Relaxed structures from a DFT study of the gas-phase oxidative addition W(CO)5 + CH3CH2I → W(C2H5)I(CO)5

They can include metastable forms and fragments. Learned potentials proposed many of the starting structures.

A free molecule (5 C, 5 O and 1 W atoms, singlet), relaxed in ωB97X-D3(BJ):
11
pbc="F F F"
W -0.21 0.179 0.417
C -0.64 1.933 -0.577
O -0.854 2.884 -1.173
C -2.02 -0.604 -0.183
O -2.998 -1.058 -0.561
C 0.605 -0.516 -1.206
O 1.088 -0.928 -2.169
C 1.62 0.945 0.98
O 2.655 1.35 1.244
C 0.24 -1.592 1.373
O 0.512 -2.592 1.855

A free molecule (7 C, 5 H, 1 I, 5 O and 1 W atoms, singlet), relaxed in ωB97X-D3(BJ):
19
pbc="F F F"
W 0.663 0.362 0.637
C -0.925 0.181 -1.092
H -1.643 0.997 -0.917
H -0.485 0.419 -2.071
C -1.652 -1.16 -1.155
H -2.163 -1.4 -0.208
H -0.962 -1.992 -1.367
H -2.419 -1.162 -1.948
C 0.676 2.314 -0.057
O 0.673 3.382 -0.452
C -1.286 0.579 1.455
O -2.335 0.684 1.869
C 1.329 -0.586 -1.011
O 1.694 -1.172 -1.924
C 2.719 0.638 0.801
O 3.834 0.839 0.882
C 0.627 -1.542 1.425
O 0.61 -2.594 1.864
I 1.044 1.213 3.27

The reactants' complex (7 C, 5 H, 1 I, 5 O and 1 W atoms, singlet), relaxed in ωB97X-D3(BJ):
19
pbc="F F F"
W 0.884 -0.844 -0.72
C 0.365 1.051 -1.303
O 0.076 2.106 -1.646
C -1.069 -1.454 -0.922
O -2.155 -1.794 -1.048
C 1.235 -1.295 -2.623
O 1.438 -1.553 -3.727
C 2.838 -0.231 -0.49
O 3.923 0.111 -0.378
C 1.423 -2.768 -0.209
O 1.726 -3.842 0.038
C -2.103 1.315 1.317
H -2.657 2.268 1.314
H -2.686 0.577 1.888
H -2.028 0.967 0.277
C -0.734 1.535 1.927
H -0.78 1.853 2.977
H -0.124 2.252 1.362
I 0.43 -0.254 1.967
